Relaxed structures from a DFT study of an adlayer of CHC on Ni/Si-terminated NiSi(010) (axes b < a < c)

They can include metastable forms and reference structures, such as a clean host or a free molecule. Learned potentials proposed many of the starting structures, and made any amorphous part.

A slab (26 C, 13 H, 40 Ni and 40 Si atoms), relaxed in rev-vdW-DF2 with the first 32 atoms held:
119
Lattice="11.2008 0 0 -5.6004 10.3126 0 0 0 25" pbc="T T F"
Ni 1.742 0.04 6
Ni 7.342 0.04 6
Si -0.473 0.931 6
Si 5.128 0.931 6
Ni 1.058 2.618 6
Ni 6.659 2.618 6
Si 3.273 3.509 6
Si 8.873 3.509 6
Ni 1.742 5.196 6
Ni 7.343 5.196 6
Si -0.473 6.087 6
Si 5.128 6.087 6
Ni 1.058 7.774 6
Ni 6.659 7.774 6
Si -2.328 8.666 6
Si 3.273 8.666 6
Si 2.328 1.647 7.682
Si 7.928 1.647 7.682
Ni -1.058 2.538 7.682
Ni 4.542 2.538 7.682
Si 0.473 4.225 7.682
Si 6.073 4.225 7.682
Ni -1.742 5.117 7.682
Ni 3.858 5.117 7.682
Si -3.273 6.803 7.682
Si 2.328 6.803 7.682
Ni -1.058 7.695 7.682
Ni 4.542 7.695 7.682
Si 0.473 9.382 7.682
Si 6.073 9.382 7.682
Ni -1.742 10.273 7.682
Ni 3.858 10.273 7.682
Ni 1.78 5.18 9.31
Si -0.432 6.017 9.318
Ni 1.063 7.772 9.293
Ni 6.603 7.764 9.339
Si -2.401 8.737 9.263
Ni 1.716 0.097 9.389
Ni 7.363 0.075 9.381
Si 5.144 0.942 9.37
Si -0.521 1.025 9.41
Ni 1.11 2.641 9.352
Ni 6.679 2.637 9.361
Si 3.381 3.547 9.431
Si 8.908 3.518 9.419
Ni 7.282 5.16 9.354
Si 3.288 8.692 9.423
Si 4.961 6.163 9.475
Ni -1.048 7.698 10.69
Si -3.138 6.78 10.785
Si 0.44 9.371 10.926
Si 5.899 9.388 10.863
Si 2.506 1.737 10.957
Si 0.476 4.255 10.961
Si 5.869 4.273 10.954
Ni -1.683 5.06 11.04
Si 2.192 6.797 11.03
Ni -1.696 10.209 11.03
Ni 9.489 0.009 11.064
Si 7.984 1.763 11.06
Ni 4.685 2.406 11.153
Ni -1.005 2.566 11.153
Ni 3.692 5.106 11.177
Ni 4.325 7.723 11.239
Ni 1.721 0.023 12.312
Ni 7.259 5.237 12.3
Ni 6.738 7.778 12.261
Ni 1.887 10.147 12.386
Ni 1.236 2.507 12.585
Ni 0.779 7.658 12.551
Si -2.289 8.275 12.558
Ni 6.792 2.752 12.749
Ni 1.423 5.05 12.819
C -2.145 4.872 12.977
C -0.667 2.783 13.145
C -1.899 10.124 13.107
C 4.858 2.426 13.153
C 5.008 7.477 13.206
C 3.45 5.053 13.312
Si 3.075 7.768 13.31
C 9.237 0.2 13.375
Si 5.309 5.644 13.376
Si -0.041 10.15 13.545
Si 3.216 3.225 13.638
C 8.099 4.082 13.61
C -0.942 7.553 13.678
Si 5.525 10.268 13.663
Si 8.901 2.046 13.75
C 0.214 3.649 13.801
Si -0.662 5.676 13.803
C 2.745 0.363 13.854
C 5.76 8.434 13.935
C 5.606 1.649 14.047
C 2.711 6.071 14.041
C 2.85 9.484 14.009
C -0.065 8.439 14.334
H 7.858 4.211 14.677
H 6.308 8.116 14.837
H 2.604 0.718 14.876
H 0.394 3.566 14.883
H 2.314 9.69 14.948
H 5.669 1.929 15.111
H 2.36 5.904 15.069
H 0.594 8.085 15.138
C 5.723 5.356 15.153
C 0.148 0.628 15.362
C 3.026 3.104 15.475
C 8.502 2.013 15.56
C -0.689 5.564 15.653
C 6.07 5.217 16.313
C 0.322 0.984 16.513
C 8.076 1.92 16.698
C 2.912 3.102 16.688
C -0.726 5.535 16.87
H 6.371 5.087 17.333
H 0.439 1.322 17.522
H 7.733 1.839 17.71
H 2.824 3.11 17.755
H -0.768 5.504 17.94

A slab (26 C, 13 H, 40 Ni and 40 Si atoms), relaxed in rev-vdW-DF2 with the first 32 atoms held:
119
Lattice="11.2008 0 0 -5.6004 10.3126 0 0 0 25" pbc="T T F"
Ni 1.742 0.04 6
Ni 7.342 0.04 6
Si -0.473 0.931 6
Si 5.128 0.931 6
Ni 1.058 2.618 6
Ni 6.659 2.618 6
Si 3.273 3.509 6
Si 8.873 3.509 6
Ni 1.742 5.196 6
Ni 7.343 5.196 6
Si -0.473 6.087 6
Si 5.128 6.087 6
Ni 1.058 7.774 6
Ni 6.659 7.774 6
Si -2.328 8.666 6
Si 3.273 8.666 6
Si 2.328 1.647 7.682
Si 7.928 1.647 7.682
Ni -1.058 2.538 7.682
Ni 4.542 2.538 7.682
Si 0.473 4.225 7.682
Si 6.073 4.225 7.682
Ni -1.742 5.117 7.682
Ni 3.858 5.117 7.682
Si -3.273 6.803 7.682
Si 2.328 6.803 7.682
Ni -1.058 7.695 7.682
Ni 4.542 7.695 7.682
Si 0.473 9.382 7.682
Si 6.073 9.382 7.682
Ni -1.742 10.273 7.682
Ni 3.858 10.273 7.682
Ni 6.661 2.612 9.321
Ni 1.786 5.179 9.296
Si -0.453 6.046 9.312
Ni 1.065 7.785 9.32
Ni 6.58 7.792 9.293
Si -2.405 8.735 9.298
Ni 7.364 0.047 9.353
Si 5.142 0.887 9.355
Si -0.454 1.006 9.393
Ni 1.135 2.651 9.43
Si 3.394 3.519 9.435
Si 8.876 3.553 9.381
Ni 7.31 5.195 9.379
Si 5.078 6.048 9.394
Si 3.286 8.67 9.355
Ni 1.699 0.074 9.489
Ni -1.078 7.677 10.763
Si 2.298 6.771 10.95
Si -3.298 6.884 10.89
Si 2.568 1.692 10.998
Si 7.933 1.71 11.021
Ni -1.083 2.634 11.026
Si 5.982 4.181 10.991
Si 0.42 4.373 10.951
Ni 4.495 7.63 10.993
Si 0.482 9.386 10.998
Ni 3.906 10.267 10.958
Ni 4.765 2.319 11.128
Ni 3.849 5.058 11.102
Ni -1.726 5.192 11.088
Si 5.996 9.299 11.146
Ni -1.683 10.156 11.074
Ni 1.225 2.731 12.4
Ni 1.741 0.166 12.502
Ni 7.265 5.13 12.455
Ni 0.951 7.71 12.527
Ni 1.993 10.236 12.459
Ni 1.771 5.121 12.584
Ni 6.748 7.629 12.68
C 9.607 0.015 12.92
Ni 6.703 2.583 12.87
Si 8.86 3.432 12.884
Si -1.809 7.795 12.874
Si 3.266 7.738 12.968
C 4.708 2.262 13.072
C -2.088 5.323 13.155
C -1.862 9.65 13.212
C -0.583 2.85 13.296
C 3.68 5.023 13.286
Si -0.169 1.055 13.538
Si 3.174 3.22 13.541
C -2.975 6.464 13.6
Si 0.025 10 13.56
C 3.396 9.397 13.75
Si 5.484 5.26 13.779
C 0.324 3.856 13.885
C 2.954 6.143 13.879
C 5.383 1.486 14.012
C -0.35 7.331 14.002
C -2.858 10.144 13.983
Si -0.566 5.479 14.227
C 7.915 2.438 14.346
C 5.54 7.051 14.271
C 0.403 8.397 14.499
H -3.196 6.511 14.677
C 5.964 8.15 14.669
H 0.829 3.529 14.804
H 3.379 9.537 14.842
H 2.561 6.094 14.908
H 2.614 0.103 15.036
H 5.318 1.772 15.074
H 6.082 9.056 15.24
H 1.188 8.272 15.255
C -0.015 0.867 15.38
C 2.919 2.957 15.356
C 8.271 2.227 15.505
C 5.752 4.616 15.486
C -0.957 5.309 16.023
H 8.65 2.071 16.495
C 0.12 0.762 16.587
C 2.755 2.843 16.557
C 6.012 4.302 16.633
C -1.184 5.239 17.218
H 0.231 0.677 17.65
H 2.617 2.757 17.616
H 6.228 4.004 17.638
H -1.394 5.182 18.267

A slab (26 C, 13 H, 40 Ni and 40 Si atoms), relaxed in rev-vdW-DF2 with the first 32 atoms held:
119
Lattice="11.2008 0 0 -5.6004 10.3126 0 0 0 25" pbc="T T F"
Ni 1.742 0.04 6
Ni 7.342 0.04 6
Si -0.473 0.931 6
Si 5.128 0.931 6
Ni 1.058 2.618 6
Ni 6.659 2.618 6
Si 3.273 3.509 6
Si 8.873 3.509 6
Ni 1.742 5.196 6
Ni 7.343 5.196 6
Si -0.473 6.087 6
Si 5.128 6.087 6
Ni 1.058 7.774 6
Ni 6.659 7.774 6
Si -2.328 8.666 6
Si 3.273 8.666 6
Si 2.328 1.647 7.682
Si 7.928 1.647 7.682
Ni -1.058 2.538 7.682
Ni 4.542 2.538 7.682
Si 0.473 4.225 7.682
Si 6.073 4.225 7.682
Ni -1.742 5.117 7.682
Ni 3.858 5.117 7.682
Si -3.273 6.803 7.682
Si 2.328 6.803 7.682
Ni -1.058 7.695 7.682
Ni 4.542 7.695 7.682
Si 0.473 9.382 7.682
Si 6.073 9.382 7.682
Ni -1.742 10.273 7.682
Ni 3.858 10.273 7.682
Ni 1.792 0.075 9.321
Si 5.086 0.952 9.347
Ni 6.641 2.627 9.311
Ni 7.318 5.145 9.35
Ni 1.74 5.16 9.33
Ni 1.043 7.745 9.297
Ni 7.342 0.087 9.363
Si -0.462 1.028 9.391
Si 8.905 3.527 9.396
Si -0.535 6.108 9.407
Si 5.078 6.136 9.43
Ni 6.618 7.816 9.357
Si -2.32 8.666 9.351
Si 3.311 8.734 9.382
Ni 1.139 2.623 9.476
Si 3.338 3.498 9.453
Si -3.188 6.771 10.793
Si 2.43 6.82 10.843
Si 0.366 9.348 10.796
Ni 9.528 0.039 11.033
Si 7.875 1.784 11.044
Si 5.962 4.191 10.989
Si 0.389 4.299 10.97
Ni 3.856 5.086 11.039
Si -5.146 9.554 10.972
Ni 4.632 2.394 11.111
Ni -1.133 2.595 11.129
Ni -1.755 5.084 11.135
Ni -1.155 7.647 11.096
Ni 4.472 7.789 11.097
Ni -1.736 10.177 11.052
Si 2.41 1.53 11.203
Ni 6.698 7.742 12.208
Ni 1.846 10.22 12.239
Ni 1.034 7.714 12.277
Ni 7.208 5.255 12.42
Ni 1.108 2.68 12.535
Ni 1.729 5.233 12.459
Ni 6.528 2.575 12.853
Ni -4.145 10.137 12.928
C 9.234 0.045 13.029
C 4.482 2.408 13.046
Si 8.74 3.286 13.028
Si -0.317 10.168 12.972
C -0.644 7.405 13.204
C 4.991 7.74 13.165
Si 3.115 7.865 13.212
C -2.177 5.075 13.265
Si -2.526 7.781 13.276
C -0.704 2.633 13.386
C 3.535 5.206 13.364
Si 5.319 5.867 13.486
Si 3.047 3.426 13.613
Si -0.351 5.55 13.727
C 5.899 8.693 13.728
Si -0.433 0.821 13.75
C -0.047 8.531 13.835
C 5.066 1.448 13.859
C -2.953 6.075 13.948
C 2.843 9.571 13.859
C 0.091 3.665 13.981
C 2.689 6.218 13.964
C -2.687 9.272 14.353
C 7.564 2.616 14.466
C 2.546 0.059 14.808
H 0.437 8.448 14.818
H 6.224 8.532 14.768
H 7.803 5.891 14.93
H 2.162 6.082 14.915
H 2.614 9.829 14.903
H 5.036 1.538 14.954
H 0.57 3.492 14.953
C 5.537 5.739 15.322
C 2.868 3.23 15.45
H 2.468 0.921 15.454
C 10.752 0.675 15.597
C -0.25 5.939 15.559
C 7.852 2.526 15.66
C 5.639 5.671 16.534
H 8.148 2.454 16.688
C 2.735 3.157 16.659
C -0.185 6.234 16.741
C 10.809 0.567 16.809
H 5.724 5.606 17.599
H 2.617 3.106 17.723
H -0.134 6.485 17.781
H 10.855 0.466 17.875

A slab (28 C, 14 H, 40 Ni and 40 Si atoms), relaxed in rev-vdW-DF2 with the first 32 atoms held:
122
Lattice="11.2008 0 0 -5.6004 10.3126 0 0 0 25" pbc="T T F"
Ni 1.742 0.04 6
Ni 7.342 0.04 6
Si -0.473 0.931 6
Si 5.128 0.931 6
Ni 1.058 2.618 6
Ni 6.659 2.618 6
Si 3.273 3.509 6
Si 8.873 3.509 6
Ni 1.742 5.196 6
Ni 7.343 5.196 6
Si -0.473 6.087 6
Si 5.128 6.087 6
Ni 1.058 7.774 6
Ni 6.659 7.774 6
Si -2.328 8.666 6
Si 3.273 8.666 6
Si 2.328 1.647 7.682
Si 7.928 1.647 7.682
Ni -1.058 2.538 7.682
Ni 4.542 2.538 7.682
Si 0.473 4.225 7.682
Si 6.073 4.225 7.682
Ni -1.742 5.117 7.682
Ni 3.858 5.117 7.682
Si -3.273 6.803 7.682
Si 2.328 6.803 7.682
Ni -1.058 7.695 7.682
Ni 4.542 7.695 7.682
Si 0.473 9.382 7.682
Si 6.073 9.382 7.682
Ni -1.742 10.273 7.682
Ni 3.858 10.273 7.682
Si 5.193 0.927 9.287
Si -0.428 0.971 9.291
Ni 1.081 2.687 9.345
Ni 6.671 2.678 9.304
Ni 1.733 5.215 9.33
Ni 7.316 5.226 9.308
Ni 1.771 0.042 9.363
Ni 7.382 0.03 9.363
Si 3.332 3.598 9.381
Si 8.91 3.603 9.363
Ni 6.63 7.726 9.421
Si -2.346 8.615 9.376
Si 3.281 8.614 9.394
Si -0.605 6.12 9.462
Si 4.999 6.088 9.49
Ni 1.083 7.716 9.469
Si 2.5 1.756 10.846
Si 8.045 1.798 10.859
Ni 4.636 2.455 10.925
Si 0.4 4.349 10.938
Si 0.415 9.364 10.95
Si 5.966 9.411 10.895
Ni 9.466 0.02 10.962
Ni -1.013 2.507 10.95
Si 6.064 4.298 10.968
Ni -1.709 10.288 10.969
Ni -1.193 7.653 11.126
Ni -1.811 4.963 11.25
Si 2.306 6.628 11.174
Si -3.36 6.68 11.153
Ni 4.445 7.644 11.188
Ni 3.852 4.898 11.302
Ni 1.722 0.219 12.39
Ni 7.375 0.303 12.446
Ni 1.021 2.597 12.368
Ni 6.598 2.636 12.456
Ni 6.606 8.05 12.637
Si -0.463 0.864 12.715
Si 5.159 0.863 12.724
Si -2.411 8.892 12.661
Si 3.234 8.983 12.682
Ni 1.388 4.976 12.871
Ni 7.033 5.033 12.939
C 1.79 6.892 13.013
Ni 0.802 8.491 13.016
C -0.803 7.416 13.085
C -1.435 4.2 13.177
C 4.786 7.483 13.173
C 4.347 4.342 13.283
C -0.073 3.678 13.503
C 5.617 3.737 13.622
C 2.259 1.788 13.722
C 7.78 1.794 13.82
Si -0.596 5.728 13.756
C 7.37 6.872 13.771
C -1.152 8.482 13.94
C 4.538 8.636 13.934
Si 2.772 3.574 13.957
Si 8.295 3.564 14.071
Si 4.206 5.995 14.115
C 2.36 6.248 14.148
C 2.034 0.631 14.251
C 7.625 0.62 14.338
C 4.837 0.904 14.547
C 10.464 0.99 14.539
H 0.054 3.349 14.55
C 7.742 5.982 14.599
H 5.719 3.469 14.689
H -1.175 8.44 15.035
H 4.622 8.706 15.025
H 1.907 6.444 15.13
H 2.045 0.043 15.16
H 7.681 0.035 15.247
H 7.934 5.777 15.643
C -0.451 5.879 15.584
C 4.775 1.036 15.759
C 10.456 1.131 15.752
C 2.538 3.617 15.779
C 4.833 6.094 15.84
C 8.19 3.487 15.913
H 4.69 1.191 16.816
H 10.424 1.3 16.808
C -0.369 6.074 16.784
C 2.313 3.638 16.976
C 5.209 6.198 16.993
C 8.012 3.402 17.115
H -0.296 6.218 17.843
H 2.123 3.685 18.028
H 5.547 6.277 18.006
H 7.869 3.326 18.174

A slab (28 C, 14 H, 40 Ni and 40 Si atoms), relaxed in rev-vdW-DF2 with the first 32 atoms held:
122
Lattice="11.2008 0 0 -5.6004 10.3126 0 0 0 25" pbc="T T F"
Ni 1.742 0.04 6
Ni 7.342 0.04 6
Si -0.473 0.931 6
Si 5.128 0.931 6
Ni 1.058 2.618 6
Ni 6.659 2.618 6
Si 3.273 3.509 6
Si 8.873 3.509 6
Ni 1.742 5.196 6
Ni 7.343 5.196 6
Si -0.473 6.087 6
Si 5.128 6.087 6
Ni 1.058 7.774 6
Ni 6.659 7.774 6
Si -2.328 8.666 6
Si 3.273 8.666 6
Si 2.328 1.647 7.682
Si 7.928 1.647 7.682
Ni -1.058 2.538 7.682
Ni 4.542 2.538 7.682
Si 0.473 4.225 7.682
Si 6.073 4.225 7.682
Ni -1.742 5.117 7.682
Ni 3.858 5.117 7.682
Si -3.273 6.803 7.682
Si 2.328 6.803 7.682
Ni -1.058 7.695 7.682
Ni 4.542 7.695 7.682
Si 0.473 9.382 7.682
Si 6.073 9.382 7.682
Ni -1.742 10.273 7.682
Ni 3.858 10.273 7.682
Si -0.404 0.934 9.285
Si 5.196 0.935 9.285
Ni 1.078 2.676 9.335
Ni 6.678 2.676 9.335
Ni 1.717 5.233 9.319
Ni 7.318 5.233 9.319
Ni 1.779 0.025 9.39
Ni 7.379 0.025 9.39
Si 3.297 3.597 9.365
Si 8.898 3.597 9.365
Ni 1.043 7.748 9.389
Ni 6.644 7.748 9.389
Si -2.334 8.604 9.388
Si 3.266 8.605 9.388
Si -0.616 6.124 9.457
Si 4.985 6.124 9.457
Si 2.476 1.749 10.864
Si 8.076 1.749 10.864
Ni -0.995 2.478 10.906
Ni 4.606 2.478 10.907
Si 0.364 4.349 10.924
Si 5.965 4.349 10.925
Si 0.454 9.342 11.019
Si 6.055 9.341 11.019
Ni -1.68 10.298 10.977
Ni 3.92 10.298 10.977
Ni -1.164 7.643 11.139
Ni 4.434 7.643 11.138
Si -3.371 6.746 11.168
Si 2.229 6.745 11.168
Ni -1.877 4.952 11.275
Ni 3.723 4.952 11.275
Ni 1.009 2.658 12.39
Ni 6.609 2.659 12.39
Ni 1.788 0.246 12.477
Ni 7.389 0.246 12.478
Si -0.423 0.91 12.684
Si 5.177 0.91 12.684
Si -2.266 8.932 12.714
Si 3.335 8.932 12.715
Ni 1.409 5.125 12.805
Ni 7.008 5.127 12.806
Ni 1.174 8.126 12.867
Ni 6.774 8.125 12.867
C -0.77 7.415 13.079
C 4.831 7.415 13.078
C -1.429 4.316 13.191
C 4.171 4.315 13.191
C -0.085 3.746 13.502
C 5.516 3.746 13.502
C 2.2 1.867 13.786
C 7.8 1.869 13.787
Si -0.569 5.78 13.879
Si 5.029 5.78 13.879
C -0.892 8.528 13.905
C 4.711 8.528 13.904
Si 2.662 3.661 13.977
Si 8.262 3.663 13.977
C 1.851 6.421 14.028
C 7.452 6.421 14.031
C 2.048 0.704 14.325
C 7.648 0.706 14.326
C 4.852 0.967 14.507
C 10.452 0.969 14.507
H 0.037 3.432 14.556
H 5.637 3.432 14.557
C -3.577 7.501 14.669
C 2.026 7.501 14.666
H -0.776 8.538 14.995
H 4.828 8.538 14.994
H 2.085 0.143 15.25
H 7.684 0.144 15.25
H -3.286 8.023 15.569
H 2.319 8.021 15.566
C 4.796 1.114 15.718
C 10.397 1.119 15.718
C -0.639 5.918 15.702
C 4.958 5.918 15.702
C 2.357 3.799 15.774
C 7.958 3.8 15.775
H 4.714 1.287 16.773
H 10.316 1.295 16.772
C -0.736 6.095 16.902
C 4.859 6.094 16.902
C 2.046 3.815 16.951
C 7.647 3.814 16.952
H 1.775 3.867 17.985
H 7.376 3.866 17.986
H -0.835 6.223 17.961
H 4.759 6.22 17.96

A slab (28 C, 14 H, 40 Ni and 40 Si atoms), relaxed in rev-vdW-DF2 with the first 32 atoms held:
122
Lattice="11.2008 0 0 -5.6004 10.3126 0 0 0 25" pbc="T T F"
Ni 1.742 0.04 6
Ni 7.342 0.04 6
Si -0.473 0.931 6
Si 5.128 0.931 6
Ni 1.058 2.618 6
Ni 6.659 2.618 6
Si 3.273 3.509 6
Si 8.873 3.509 6
Ni 1.742 5.196 6
Ni 7.343 5.196 6
Si -0.473 6.087 6
Si 5.128 6.087 6
Ni 1.058 7.774 6
Ni 6.659 7.774 6
Si -2.328 8.666 6
Si 3.273 8.666 6
Si 2.328 1.647 7.682
Si 7.928 1.647 7.682
Ni -1.058 2.538 7.682
Ni 4.542 2.538 7.682
Si 0.473 4.225 7.682
Si 6.073 4.225 7.682
Ni -1.742 5.117 7.682
Ni 3.858 5.117 7.682
Si -3.273 6.803 7.682
Si 2.328 6.803 7.682
Ni -1.058 7.695 7.682
Ni 4.542 7.695 7.682
Si 0.473 9.382 7.682
Si 6.073 9.382 7.682
Ni -1.742 10.273 7.682
Ni 3.858 10.273 7.682
Ni 1.76 5.227 9.284
Ni 7.361 5.227 9.284
Ni 1.748 0.031 9.385
Ni 7.348 0.031 9.385
Si -0.473 0.921 9.37
Si 5.127 0.921 9.37
Ni 1.068 2.622 9.382
Ni 6.668 2.622 9.382
Si 3.284 3.554 9.357
Si 8.884 3.554 9.357
Si -0.58 6.11 9.406
Si 5.02 6.11 9.406
Ni 1.058 7.764 9.4
Ni 6.659 7.764 9.4
Si -2.33 8.671 9.351
Si 3.27 8.671 9.351
Si 0.375 4.334 10.807
Si 5.975 4.334 10.807
Si 2.444 1.681 10.975
Si 8.044 1.681 10.975
Ni -1.033 2.555 11.014
Ni 4.568 2.555 11.014
Si -3.205 6.764 11.042
Si 2.395 6.764 11.042
Ni -1.097 7.667 10.986
Ni 4.503 7.668 10.986
Si 0.435 9.347 11.036
Si 6.036 9.347 11.036
Ni -1.705 10.254 11.129
Ni 3.895 10.254 11.129
Ni -1.786 4.979 11.354
Ni 3.815 4.979 11.354
Ni 1.062 2.705 12.37
Ni 6.662 2.705 12.369
Ni 1.746 0.205 12.549
Ni 7.346 0.205 12.549
Ni 1.505 5.098 12.557
Ni 7.105 5.098 12.557
Ni 1.001 7.647 12.552
Ni 6.601 7.647 12.552
Si -0.41 0.993 12.672
Si 5.19 0.993 12.671
Si -2.428 8.664 12.703
Si 3.172 8.664 12.703
C -1.087 3.621 12.767
C 4.513 3.621 12.767
C -2.43 5.403 13.281
C 3.17 5.403 13.281
C 0.076 4.047 13.514
C 5.677 4.047 13.514
Si 2.815 3.437 13.581
Si 8.415 3.437 13.581
C -4.467 8.917 13.846
C 1.134 8.917 13.846
Si 0.126 6.123 14.034
Si 5.726 6.123 14.033
C -1.698 5.941 14.264
C 3.902 5.942 14.265
C 4.663 1.21 14.407
C 10.263 1.21 14.408
C -1.765 8.552 14.416
C 3.835 8.552 14.416
H 0.197 3.654 14.537
H 5.797 3.655 14.537
C -4.211 9.984 14.485
C 1.389 9.984 14.485
H -2.17 6.167 15.227
H 3.43 6.168 15.227
H 1.494 0.303 15.352
H 7.094 0.304 15.352
C 2.473 3.284 15.386
C 8.072 3.283 15.386
C 4.528 1.399 15.605
C 10.13 1.4 15.605
C -1.429 8.597 15.588
C 4.172 8.598 15.588
C 0.811 6.301 15.736
C 6.411 6.301 15.736
C 1.98 3.227 16.5
C 7.579 3.225 16.499
H -1.046 8.596 16.588
H 4.555 8.597 16.588
H 4.368 1.554 16.651
H 9.969 1.555 16.651
C 1.295 6.515 16.834
C 6.894 6.513 16.834
H 1.562 3.208 17.486
H 7.16 3.204 17.485
H 1.738 6.69 17.793
H 7.338 6.688 17.793

A slab (40 Ni and 40 Si atoms), relaxed in rev-vdW-DF2 with the first 32 atoms held:
80
Lattice="11.2008 0 0 -5.6004 10.3126 0 0 0 25" pbc="T T F"
Ni 1.742 0.04 6
Ni 7.342 0.04 6
Si -0.473 0.931 6
Si 5.128 0.931 6
Ni 1.058 2.618 6
Ni 6.659 2.618 6
Si 3.273 3.509 6
Si 8.873 3.509 6
Ni 1.742 5.196 6
Ni 7.343 5.196 6
Si -0.473 6.087 6
Si 5.128 6.087 6
Ni 1.058 7.774 6
Ni 6.659 7.774 6
Si -2.328 8.666 6
Si 3.273 8.666 6
Si 2.328 1.647 7.682
Si 7.928 1.647 7.682
Ni -1.058 2.538 7.682
Ni 4.542 2.538 7.682
Si 0.473 4.225 7.682
Si 6.073 4.225 7.682
Ni -1.742 5.117 7.682
Ni 3.858 5.117 7.682
Si -3.273 6.803 7.682
Si 2.328 6.803 7.682
Ni -1.058 7.695 7.682
Ni 4.542 7.695 7.682
Si 0.473 9.382 7.682
Si 6.073 9.382 7.682
Ni -1.742 10.273 7.682
Ni 3.858 10.273 7.682
Ni 1.746 0.049 9.358
Ni 7.346 0.049 9.358
Si -0.462 0.94 9.35
Si 5.138 0.94 9.35
Ni 1.058 2.631 9.358
Ni 6.659 2.631 9.357
Si 3.266 3.517 9.351
Si 8.866 3.517 9.351
Ni 1.747 5.205 9.356
Ni 7.347 5.205 9.357
Si -0.462 6.095 9.35
Si 5.139 6.096 9.35
Ni 1.058 7.787 9.357
Ni 6.658 7.787 9.357
Si -2.335 8.672 9.351
Si 3.265 8.672 9.351
Si 2.335 1.644 11.043
Si 7.936 1.644 11.042
Ni -1.075 2.546 11.026
Ni 4.525 2.546 11.026
Si 0.465 4.221 11.04
Si 6.066 4.221 11.04
Ni -1.723 5.126 11.025
Ni 3.877 5.127 11.026
Si -3.266 6.798 11.043
Si 2.334 6.798 11.043
Ni -1.076 7.702 11.025
Ni 4.525 7.701 11.026
Si 0.464 9.376 11.04
Si 6.065 9.376 11.041
Ni -1.724 10.283 11.025
Ni 3.876 10.283 11.025
Ni 1.739 0.072 12.579
Ni 7.339 0.072 12.58
Ni 1.061 2.654 12.582
Ni 6.662 2.654 12.582
Ni 1.737 5.228 12.582
Ni 7.34 5.229 12.583
Ni 1.06 7.809 12.581
Ni 6.661 7.809 12.582
Si -0.392 0.916 12.661
Si 5.208 0.916 12.661
Si 3.192 3.492 12.668
Si 8.793 3.491 12.668
Si -0.395 6.072 12.663
Si 5.208 6.072 12.663
Si -2.409 8.647 12.667
Si 3.191 8.647 12.666
